Relaxed point defects in GeAs (C2/c)

Each is one defect in a periodic cell, named by the atoms that it adds and removes. Nearby atoms may have rearranged, and its site needn't be the most stable one. Unless it was free, the lattice is the bulk crystal's, which may come from another functional.

P in place of one Ge atom (As48Ge47P, charge -1), loosely relaxed in r2SCAN+rVV10:
96
Lattice="-10.2702 4.2836 -0.0088 0.4726 0 -13.63 -10.2702 -12.8507 -0.0088" pbc="T T T"
Ge -12.639 -11.094 -13.407
Ge -12.672 -2.474 -13.394
Ge -5.804 0.361 -13.361
Ge -16.144 -3.909 -13.278
Ge -9.237 -1.059 -13.347
Ge -9.135 -9.63 -13.246
Ge -13.217 -5.799 -12.818
Ge -9.851 -4.34 -12.465
Ge -16.55 -7.221 -12.435
Ge -6.38 -2.878 -12.391
Ge -2.939 -1.512 -12.449
Ge -9.779 4.218 -12.423
As -14.239 -7.798 -11.873
As -11.036 -6.382 -11.866
As -14.125 -3.725 -11.903
As -10.778 -10.775 -11.804
As -10.802 -2.184 -11.811
As -7.351 -0.717 -11.774
As -3.893 0.633 -11.825
As -10.936 2.166 -11.753
As -17.757 -9.225 -11.737
As -7.589 -4.875 -11.686
As -4.102 -3.533 -11.72
As -7.263 -9.406 -11.646
As -12.308 -4.904 -8.772
As -9.046 -10.753 -8.66
As -12.485 -9.317 -8.7
As -15.917 -7.895 -8.654
As -8.886 -6.358 -8.733
As -15.743 -3.485 -8.746
As -12.476 -0.72 -8.674
As -2.04 -0.64 -8.729
As -5.479 0.756 -8.694
As -8.882 2.186 -8.695
As -5.648 -3.573 -8.6
As -9.034 -2.165 -8.628
Ge -13.462 -2.877 -8.059
Ge -6.623 -5.741 -8.019
Ge -10.037 -4.32 -8.037
Ge 0.237 -0.05 -8.018
Ge -3.197 1.39 -8.031
Ge -6.614 2.803 -8.003
Ge -10.599 -9.618 -7.116
Ge -14 -8.193 -7.125
Ge -17.437 -6.763 -7.09
Ge -3.732 -3.907 -7.08
Ge -10.595 -1.043 -7.088
Ge -7.176 -2.472 -7.025
Ge -9.486 -7.478 -6.555
Ge -12.903 -6.047 -6.608
Ge -16.342 -4.613 -6.573
Ge -2.628 -1.763 -6.56
Ge -6.07 -0.328 -6.502
Ge -9.478 1.091 -6.51
Ge -10.039 -12.753 -5.605
Ge -13.448 -11.328 -5.615
Ge -16.87 -9.914 -5.59
Ge -6.614 -5.653 -5.593
Ge -10.051 -4.21 -5.611
Ge -13.468 -2.78 -5.636
As -7.601 -7.808 -4.976
As -11.047 -6.363 -5.004
As -14.437 -4.943 -5.035
As -4.145 -0.641 -4.989
As -11.031 2.231 -4.977
As -11.183 -10.707 -4.916
As -14.587 -9.278 -4.929
As -18.029 -7.876 -4.913
As -4.336 -5.027 -4.91
As -7.777 -3.631 -4.88
As -11.205 -2.17 -4.924
As -7.59 0.79 -4.929
As -12.407 -8.25 -1.895
As -15.994 -4.893 -1.852
As -12.666 -3.637 -1.926
As -9.148 -2.18 -1.896
As -5.709 -0.776 -1.905
As -2.249 0.631 -1.922
As -12.717 0.711 -1.868
As -9.089 -10.69 -1.841
As -16.117 -9.199 -1.847
As -9.267 -6.377 -1.813
As -5.91 -4.974 -1.761
As -9.256 2.203 -1.828
P -13.763 -5.691 -1.571
Ge -10.332 -4.238 -1.26
Ge -10.225 -12.767 -1.218
Ge -17.067 -7.018 -1.227
Ge -6.875 -2.802 -1.188
Ge -3.415 -1.407 -1.249
Ge -14.137 -8.97 -0.38
Ge -10.776 -7.588 -0.292
Ge -3.988 -4.64 -0.261
Ge -10.827 1.062 -0.302
Ge -7.361 2.515 -0.27
Ge -7.445 -6.057 -0.177

P in place of one Ge atom (As48Ge47P, atomic moments summing to 0.5 μB), loosely relaxed in r2SCAN+rVV10:
96
Lattice="-10.2702 4.2836 -0.0088 0.4726 0 -13.63 -10.2702 -12.8507 -0.0088" pbc="T T T"
Ge -12.622 -11.074 -13.437
Ge -12.66 -2.494 -13.426
Ge -9.229 -1.062 -13.36
Ge -5.817 0.343 -13.37
Ge -9.168 -9.646 -13.29
Ge -16.139 -3.933 -13.312
Ge -13.207 -5.785 -12.586
Ge -2.934 -1.496 -12.467
Ge -16.601 -7.212 -12.4
Ge -9.813 -4.339 -12.433
Ge -6.366 -2.894 -12.408
Ge -9.788 4.208 -12.434
As -14.157 -3.654 -11.886
As -3.891 0.666 -11.863
As -10.778 -10.781 -11.816
As -14.303 -7.806 -11.789
As -10.973 -6.387 -11.787
As -4.082 -3.53 -11.751
As -10.798 -2.188 -11.827
As -7.345 -0.742 -11.774
As -10.943 2.161 -11.765
As -7.308 -9.37 -11.678
As -17.781 -9.235 -11.72
As -7.544 -4.904 -11.69
As -12.302 -4.902 -8.769
As -9.04 -10.753 -8.658
As -12.481 -9.313 -8.706
As -8.876 -6.361 -8.727
As -15.744 -3.499 -8.738
As -12.475 -0.724 -8.678
As -2.035 -0.64 -8.74
As -5.479 0.762 -8.713
As -8.882 2.184 -8.701
As -15.92 -7.887 -8.648
As -5.645 -3.58 -8.614
As -9.037 -2.165 -8.632
Ge -13.464 -2.878 -8.061
Ge -6.614 -5.747 -8.02
Ge -10.03 -4.322 -8.039
Ge -3.196 1.39 -8.049
Ge -6.615 2.805 -8.014
Ge -10.031 4.233 -8.034
Ge -10.597 -9.614 -7.124
Ge -13.999 -8.195 -7.131
Ge -17.437 -6.761 -7.081
Ge -3.733 -3.908 -7.089
Ge -10.597 -1.041 -7.09
Ge -7.171 -2.472 -7.042
Ge -9.475 -7.482 -6.554
Ge -12.901 -6.049 -6.614
Ge -16.337 -4.617 -6.562
Ge -2.628 -1.765 -6.573
Ge -6.068 -0.329 -6.524
Ge -9.477 1.091 -6.514
Ge -10.041 -12.755 -5.611
Ge -13.453 -11.332 -5.635
Ge -16.868 -9.919 -5.601
Ge -6.608 -5.648 -5.596
Ge -10.047 -4.207 -5.616
Ge -13.463 -2.78 -5.639
As -7.592 -7.802 -4.97
As -11.041 -6.361 -5.017
As -14.425 -4.946 -5.035
As -4.147 -0.643 -5.008
As -11.034 2.231 -4.986
As -11.189 -10.709 -4.936
As -14.586 -9.285 -4.942
As -18.031 -7.888 -4.915
As -4.33 -5.026 -4.916
As -7.772 -3.625 -4.893
As -11.203 -2.171 -4.925
As -7.584 0.784 -4.942
As -2.243 0.636 -1.954
As -9.077 -10.707 -1.874
As -15.936 -4.988 -1.856
As -12.626 -3.747 -1.926
As -9.148 -2.193 -1.908
As -5.719 -0.771 -1.925
As -12.71 0.734 -1.902
As -16.136 -9.23 -1.825
As -12.612 -7.871 -1.843
As -9.261 -6.393 -1.816
As -5.901 -4.976 -1.797
As -9.256 2.195 -1.838
P -13.729 -5.728 -1.339
Ge -3.424 -1.392 -1.266
Ge -10.227 -12.777 -1.232
Ge -17.081 -7.063 -1.194
Ge -10.287 -4.255 -1.23
Ge -6.868 -2.808 -1.206
Ge -14.203 -8.944 -0.32
Ge -10.776 -7.551 -0.265
Ge -3.97 -4.64 -0.306
Ge -10.83 1.059 -0.316
Ge -7.419 -6.068 -0.205
Ge -7.387 2.492 -0.25

P in place of one Ge atom (As96Ge95P, charge +1), relaxed in r2SCAN+rVV10:
192
Lattice="0.4726 8.5671 -13.63 0.4726 -8.5671 -13.63 -20.5405 0 -0.0175" pbc="T T T"
Ge -19.6 -0.069 -26.066
As -3.426 0.682 -25.464
As -6.873 -0.754 -25.388
As -13.869 0.761 -25.382
As -17.323 -0.658 -25.349
As -1.562 -0.647 -22.374
As -8.571 -2.199 -22.277
As -18.682 -2.11 -22.339
As -12.02 -0.756 -22.329
As -15.463 0.68 -22.252
As -5.011 0.759 -22.339
As -18.843 2.087 -22.284
As -8.406 2.174 -22.331
Ge -13.001 -2.906 -21.684
Ge 0.709 -0.065 -21.651
Ge -2.727 1.377 -21.675
Ge -16.422 -1.486 -21.644
Ge -6.145 2.798 -21.635
Ge -10.129 -1.063 -20.753
Ge -3.264 -3.933 -20.738
Ge -6.71 -2.489 -20.675
Ge -13.535 0.35 -20.749
Ge -16.983 1.792 -20.684
Ge 0.139 3.219 -20.737
Ge -19.263 -3.226 -20.162
Ge -2.141 -1.8 -20.218
Ge -5.585 -0.357 -20.156
Ge -8.988 1.055 -20.156
Ge -12.408 2.48 -20.229
Ge -15.857 3.923 -20.166
Ge -12.975 -2.804 -19.269
Ge -2.704 1.481 -19.258
Ge -9.563 -4.223 -19.238
Ge -16.394 -1.383 -19.228
Ge -19.835 0.058 -19.249
Ge -6.121 2.9 -19.218
Ge -9.563 4.336 -19.239
As -13.931 -4.971 -18.66
As -13.928 3.591 -18.663
As -3.839 -5.046 -18.553
As -17.374 -3.534 -18.582
As -10.715 -2.178 -18.578
As -0.281 -2.095 -18.616
As -14.109 -0.766 -18.567
As -3.658 -0.688 -18.649
As -7.102 0.748 -18.575
As -0.442 2.103 -18.562
As -10.55 2.182 -18.628
As -3.838 3.519 -18.553
As -17.364 5.032 -18.58
As -7.291 -3.642 -18.52
As -17.561 0.639 -18.529
As -7.292 4.921 -18.517
As -12.061 -3.637 -15.575
As -1.784 0.649 -15.563
As -18.921 -6.465 -15.527
As -8.804 -6.376 -15.462
As -15.521 -5.049 -15.536
As -1.982 -3.535 -15.509
As -8.64 -2.177 -15.526
As -19.072 -2.092 -15.475
As -5.238 -0.759 -15.527
As -12.327 0.891 -15.46
As -18.882 2.126 -15.528
As -8.798 2.176 -15.461
As -15.394 3.472 -15.463
As -12.123 4.797 -15.511
As -1.987 5.032 -15.511
As -8.679 6.379 -15.519
As -19.084 6.469 -15.481
As -5.427 -4.969 -15.43
As -15.695 -0.703 -15.424
As -5.434 3.595 -15.434
Ge -13.235 -5.659 -14.872
Ge -2.952 -1.38 -14.863
Ge -2.972 7.182 -14.862
Ge -16.661 -7.086 -14.833
Ge -9.789 -4.221 -14.849
Ge -6.377 -2.798 -14.822
Ge 0.493 0.067 -14.841
Ge -16.643 1.454 -14.797
Ge -9.785 4.316 -14.822
Ge -6.396 5.761 -14.824
P -13.233 2.906 -14.716
Ge -10.367 -7.498 -13.933
Ge -6.945 -6.078 -13.858
Ge -3.499 -4.636 -13.925
Ge -0.094 -3.225 -13.928
Ge -17.226 -1.813 -13.857
Ge -13.789 -0.356 -13.905
Ge -10.355 1.066 -13.923
Ge -6.935 2.479 -13.852
Ge -3.503 3.927 -13.929
Ge -0.102 5.347 -13.926
Ge -17.223 6.776 -13.889
Ge -13.775 8.228 -13.95
Ge -2.38 -6.774 -13.405
Ge -12.634 -2.491 -13.418
Ge -2.377 1.794 -13.407
Ge -12.647 6.096 -13.398
Ge -5.826 -8.215 -13.339
Ge -19.498 -5.349 -13.347
Ge -16.097 -3.943 -13.349
Ge -9.231 -1.079 -13.346
Ge -5.815 0.346 -13.339
Ge -19.501 3.228 -13.35
Ge -16.103 4.644 -13.322
Ge -9.234 7.511 -13.341
Ge -13.207 -5.762 -12.454
Ge -16.63 -7.199 -12.416
Ge -9.797 -4.348 -12.428
Ge -6.364 -2.901 -12.404
Ge -2.937 -1.486 -12.445
Ge -20.065 -0.06 -12.436
Ge -16.653 1.373 -12.383
Ge -13.207 2.81 -12.356
Ge -9.778 4.23 -12.405
Ge -6.367 5.662 -12.405
Ge -2.946 7.081 -12.445
As -0.518 -6.481 -11.803
As -10.951 -6.389 -11.753
As -17.607 -5.048 -11.762
As -14.17 -3.589 -11.85
As -10.788 -2.194 -11.808
As -0.674 -2.104 -11.752
As -7.345 -0.744 -11.761
As -3.892 0.681 -11.832
As -0.515 2.092 -11.804
As -10.932 2.181 -11.75
As -17.618 3.529 -11.752
As -14.168 4.986 -11.836
As -10.784 6.374 -11.802
As -7.528 -4.925 -11.703
As -4.081 -3.52 -11.74
As -17.799 -0.661 -11.696
As -14.36 0.766 -11.73
As -7.515 3.629 -11.692
As -4.085 5.041 -11.745
As -0.686 6.456 -11.747
As -12.301 -4.931 -8.751
As -2.221 -5.037 -8.689
As -15.756 -3.526 -8.719
As -19.154 -2.117 -8.698
As -12.49 -0.758 -8.686
As -2.033 -0.649 -8.742
As -5.485 0.756 -8.708
As -19.315 2.086 -8.654
As -8.884 2.169 -8.691
As -2.223 3.528 -8.691
As -12.306 3.637 -8.747
As -15.757 5.042 -8.713
As -5.666 -3.599 -8.612
As -9.048 -2.193 -8.632
As -15.938 0.678 -8.614
As -5.666 4.964 -8.613
Ge -13.473 -2.911 -8.055
Ge -10.03 -4.351 -8.028
Ge -16.893 -1.49 -8.01
Ge 0.238 -0.068 -8.019
Ge -3.201 1.375 -8.045
Ge -6.619 2.795 -8.003
Ge -10.032 4.216 -8.028
Ge -3.737 -3.933 -7.107
Ge -10.605 -1.059 -7.105
Ge -14.009 0.349 -7.112
Ge -17.458 1.795 -7.052
Ge -0.335 3.221 -7.11
Ge -7.182 -2.49 -7.04
Ge -2.614 -1.8 -6.586
Ge -12.885 2.48 -6.594
Ge -19.738 -3.229 -6.52
Ge -6.06 -0.356 -6.522
Ge -9.465 1.059 -6.511
Ge -16.332 3.925 -6.532
Ge -13.449 -2.807 -5.64
Ge -16.866 -1.381 -5.594
Ge -20.309 0.061 -5.617
Ge -3.177 1.482 -5.628
Ge -6.594 2.902 -5.586
As -0.756 -2.091 -4.98
As -4.131 -0.686 -5.018
As -11.027 2.194 -4.99
As -11.19 -2.191 -4.935
As -14.581 -0.769 -4.931
As -18.035 0.641 -4.898
As -7.573 0.751 -4.938
As -0.916 2.107 -4.932
As -5.733 -0.763 -1.897
As -2.276 0.639 -1.931
As -12.721 0.758 -1.892
As -16.17 -0.686 -1.823
Ge -0.003 0.057 -1.208

P in place of one Ge atom (As48Ge47P, charge +1), relaxed in HSE06:
96
Lattice="-10.2702 4.2836 -0.0088 0.4726 0 -13.63 -10.2702 -12.8507 -0.0088" pbc="T T T"
Ge -12.646 -11.064 -13.435
Ge -9.234 -9.64 -13.384
Ge -16.089 -3.935 -13.354
Ge -12.665 -2.483 -13.419
Ge -9.223 -1.059 -13.378
Ge -5.829 0.333 -13.362
Ge -2.943 -1.476 -12.462
Ge -16.656 -7.189 -12.405
Ge -13.212 -5.756 -12.369
Ge -9.79 -4.34 -12.429
Ge -6.363 -2.911 -12.43
Ge -9.807 4.227 -12.445
As -10.787 -10.757 -11.852
As -14.176 -3.593 -11.855
As -10.783 -2.196 -11.856
As -3.907 0.679 -11.863
As -7.357 -9.321 -11.791
As -4.083 -3.513 -11.762
As -7.346 -0.777 -11.786
As -10.957 2.193 -11.76
As -17.813 -9.21 -11.715
As -14.372 -7.792 -11.741
As -10.939 -6.38 -11.75
As -7.519 -4.938 -11.729
As -12.482 -9.337 -8.672
As -8.869 -6.377 -8.707
As -12.297 -4.928 -8.748
As -15.739 -3.524 -8.724
As -12.478 -0.765 -8.67
As -2.027 -0.646 -8.732
As -5.469 0.759 -8.717
As -8.874 2.187 -8.708
As -9.04 -10.77 -8.625
As -15.915 -7.909 -8.622
As -5.644 -3.618 -8.622
As -9.043 -2.197 -8.622
Ge -13.463 -2.909 -8.055
Ge -6.605 -5.773 -8.018
Ge -10.027 -4.346 -8.032
Ge -3.194 1.371 -8.039
Ge -6.61 2.788 -8.013
Ge -10.027 4.218 -8.027
Ge -10.598 -9.641 -7.101
Ge -14.002 -8.227 -7.106
Ge -17.434 -6.787 -7.067
Ge -3.732 -3.935 -7.1
Ge -7.163 -2.5 -7.06
Ge -10.598 -1.067 -7.094
Ge -12.898 -6.074 -6.608
Ge -16.329 -4.637 -6.562
Ge -2.631 -1.783 -6.589
Ge -9.465 -7.505 -6.549
Ge -6.062 -0.347 -6.55
Ge -9.466 1.07 -6.545
Ge -13.459 -2.797 -5.65
Ge -10.039 -12.789 -5.622
Ge -13.457 -11.364 -5.64
Ge -16.87 -9.945 -5.615
Ge -6.599 -5.66 -5.612
Ge -10.036 -4.226 -5.627
As -7.573 -7.804 -4.985
As -11.026 -6.37 -5.034
As -14.413 -4.953 -5.048
As -4.152 -0.666 -5.03
As -7.58 0.763 -4.978
As -11.027 2.2 -5.025
As -11.195 -10.759 -4.941
As -14.595 -9.331 -4.941
As -18.036 -7.926 -4.923
As -4.325 -5.048 -4.938
As -7.764 -3.642 -4.917
As -11.199 -2.203 -4.941
As -9.083 -10.736 -1.922
As -12.594 -3.782 -1.885
As -9.14 -2.191 -1.917
As -5.722 -0.765 -1.912
As -2.254 0.648 -1.944
As -12.717 0.775 -1.889
As -16.159 -9.255 -1.794
As -12.796 -7.671 -1.824
As -9.279 -6.384 -1.823
As -15.847 -5.107 -1.847
As -5.889 -4.953 -1.825
As -9.273 2.199 -1.812
Ge -10.246 -12.782 -1.228
Ge -17.114 -7.111 -1.183
Ge -10.25 -4.244 -1.208
Ge -6.864 -2.804 -1.213
Ge -3.435 -1.372 -1.244
P -13.698 -5.665 -1.089
Ge -14.262 -8.912 -0.273
Ge -10.835 -7.487 -0.285
Ge -7.397 -6.067 -0.257
Ge -3.974 -4.612 -0.313
Ge -10.845 1.075 -0.295
Ge -7.416 2.485 -0.219

P in place of one Ge atom (As48Ge47P, atomic moments summing to 0.5 μB), loosely relaxed in HSE06:
96
Lattice="-10.2702 4.2836 -0.0088 0.4726 0 -13.63 -10.2702 -12.8507 -0.0088" pbc="T T T"
Ge -12.618 -11.075 -13.439
Ge -12.67 -2.498 -13.424
Ge -9.239 -1.073 -13.371
Ge -5.805 0.348 -13.38
Ge -9.169 -9.659 -13.292
Ge -16.14 -3.931 -13.308
Ge -13.222 -5.781 -12.606
Ge -2.942 -1.489 -12.469
Ge -16.592 -7.205 -12.414
Ge -9.815 -4.331 -12.442
Ge -6.37 -2.89 -12.423
Ge -9.783 4.216 -12.441
As -14.158 -3.66 -11.888
As -3.886 0.67 -11.87
As -10.778 -10.787 -11.822
As -14.302 -7.798 -11.797
As -10.99 -6.363 -11.804
As -4.091 -3.517 -11.763
As -10.805 -2.192 -11.842
As -7.345 -0.742 -11.81
As -10.951 2.183 -11.779
As -7.308 -9.38 -11.693
As -17.777 -9.218 -11.736
As -7.551 -4.889 -11.702
As -12.481 -9.317 -8.683
As -8.87 -6.342 -8.716
As -12.298 -4.893 -8.746
As -15.738 -3.49 -8.728
As -12.478 -0.732 -8.657
As -2.03 -0.63 -8.724
As -5.469 0.776 -8.706
As -8.878 2.204 -8.697
As -9.042 -10.753 -8.644
As -15.923 -7.889 -8.641
As -5.645 -3.585 -8.607
As -9.041 -2.162 -8.617
Ge -6.607 -5.743 -8.017
Ge -10.028 -4.314 -8.033
Ge -13.464 -2.878 -8.048
Ge 0.241 -0.044 -8.019
Ge -3.192 1.393 -8.037
Ge -6.612 2.809 -8.013
Ge -10.595 -9.623 -7.112
Ge -14.007 -8.201 -7.124
Ge -17.438 -6.766 -7.079
Ge -3.736 -3.912 -7.083
Ge -10.598 -1.044 -7.081
Ge -7.17 -2.477 -7.042
Ge -9.476 -7.479 -6.563
Ge -12.904 -6.05 -6.612
Ge -16.334 -4.614 -6.57
Ge -2.632 -1.76 -6.575
Ge -6.065 -0.324 -6.536
Ge -9.471 1.096 -6.528
Ge -10.039 -12.763 -5.622
Ge -13.455 -11.338 -5.638
Ge -16.872 -9.919 -5.614
Ge -6.611 -5.65 -5.609
Ge -10.046 -4.215 -5.625
Ge -13.465 -2.786 -5.642
As -14.595 -9.301 -4.951
As -7.591 -7.796 -4.993
As -11.036 -6.36 -5.032
As -14.426 -4.942 -5.044
As -4.152 -0.638 -5.017
As -7.579 0.791 -4.964
As -11.029 2.229 -5.007
As -11.193 -10.731 -4.943
As -18.036 -7.897 -4.927
As -4.338 -5.04 -4.929
As -7.776 -3.633 -4.909
As -11.204 -2.189 -4.936
As -9.083 -10.728 -1.862
As -12.622 -3.76 -1.903
As -9.143 -2.216 -1.897
As -5.705 -0.79 -1.909
As -2.241 0.629 -1.942
As -12.71 0.739 -1.876
As -16.135 -9.215 -1.822
As -12.588 -7.883 -1.81
As -9.257 -6.394 -1.802
As -15.939 -4.986 -1.829
As -5.907 -4.981 -1.79
As -9.252 2.201 -1.826
P -13.731 -5.736 -1.341
Ge -3.414 -1.394 -1.25
Ge -10.233 -12.788 -1.222
Ge -17.083 -7.059 -1.193
Ge -10.287 -4.268 -1.222
Ge -6.865 -2.819 -1.205
Ge -14.207 -8.939 -0.314
Ge -3.981 -4.636 -0.3
Ge -10.823 1.068 -0.309
Ge -7.38 2.504 -0.251
Ge -10.76 -7.548 -0.249
Ge -7.422 -6.062 -0.196

P in place of one Ge atom (As48Ge47P, charge -1), loosely relaxed in HSE06:
96
Lattice="-10.2702 4.2836 -0.0088 0.4726 0 -13.63 -10.2702 -12.8507 -0.0088" pbc="T T T"
Ge -12.641 -11.088 -13.403
Ge -12.679 -2.473 -13.387
Ge -9.242 -1.071 -13.361
Ge -5.792 0.359 -13.371
Ge -16.144 -3.905 -13.275
Ge -9.131 -9.635 -13.247
Ge -13.226 -5.785 -12.831
Ge -9.851 -4.336 -12.469
Ge -16.538 -7.219 -12.447
Ge -6.386 -2.875 -12.406
Ge -2.941 -1.508 -12.449
Ge -9.775 4.22 -12.434
As -14.232 -7.781 -11.879
As -11.047 -6.365 -11.883
As -14.13 -3.72 -11.901
As -10.771 -10.785 -11.817
As -17.756 -9.213 -11.756
As -10.801 -2.188 -11.824
As -7.35 -0.719 -11.807
As -3.889 0.628 -11.829
As -10.938 2.18 -11.766
As -7.253 -9.421 -11.661
As -7.59 -4.866 -11.7
As -4.113 -3.522 -11.733
As -12.303 -4.891 -8.751
As -12.482 -9.321 -8.679
As -8.88 -6.34 -8.724
As -15.738 -3.477 -8.736
As -12.479 -0.726 -8.651
As -2.033 -0.629 -8.717
As -5.471 0.769 -8.688
As -8.875 2.201 -8.692
As -9.048 -10.754 -8.649
As -15.919 -7.897 -8.641
As -5.651 -3.579 -8.592
As -9.039 -2.163 -8.613
Ge -6.618 -5.739 -8.012
Ge -10.034 -4.313 -8.029
Ge -13.464 -2.875 -8.045
Ge 0.241 -0.045 -8.016
Ge -3.194 1.393 -8.021
Ge -6.611 2.808 -8
Ge -10.595 -9.625 -7.107
Ge -14.004 -8.2 -7.117
Ge -17.44 -6.765 -7.087
Ge -3.739 -3.911 -7.072
Ge -10.597 -1.049 -7.076
Ge -7.177 -2.475 -7.024
Ge -9.484 -7.473 -6.567
Ge -12.903 -6.044 -6.609
Ge -16.337 -4.609 -6.58
Ge -2.63 -1.758 -6.565
Ge -6.067 -0.323 -6.514
Ge -9.475 1.095 -6.523
Ge -10.041 -12.758 -5.618
Ge -13.45 -11.332 -5.62
Ge -16.87 -9.914 -5.602
Ge -6.618 -5.652 -5.603
Ge -10.054 -4.217 -5.619
Ge -13.47 -2.783 -5.636
As -7.6 -7.801 -4.997
As -11.041 -6.364 -5.021
As -14.436 -4.938 -5.046
As -4.146 -0.636 -5.002
As -7.586 0.797 -4.952
As -11.026 2.233 -4.997
As -11.187 -10.722 -4.925
As -14.593 -9.292 -4.937
As -18.034 -7.887 -4.928
As -4.345 -5.038 -4.918
As -7.785 -3.639 -4.895
As -11.209 -2.187 -4.927
As -12.378 -8.314 -1.877
As -12.67 -3.648 -1.898
As -9.147 -2.208 -1.889
As -5.696 -0.797 -1.891
As -2.249 0.636 -1.907
As -9.096 -10.704 -1.829
As -16.114 -9.186 -1.842
As -9.278 -6.376 -1.797
As -5.911 -4.978 -1.75
As -15.995 -4.895 -1.829
As -12.72 0.726 -1.845
As -9.255 2.21 -1.816
P -13.783 -5.681 -1.568
Ge -10.232 -12.773 -1.213
Ge -17.07 -7.019 -1.223
Ge -10.341 -4.249 -1.247
Ge -6.873 -2.813 -1.187
Ge -3.404 -1.4 -1.231
Ge -14.135 -8.96 -0.374
Ge -10.779 -7.595 -0.286
Ge -3.992 -4.631 -0.256
Ge -10.821 1.069 -0.298
Ge -7.354 2.522 -0.273
Ge -7.453 -6.053 -0.176
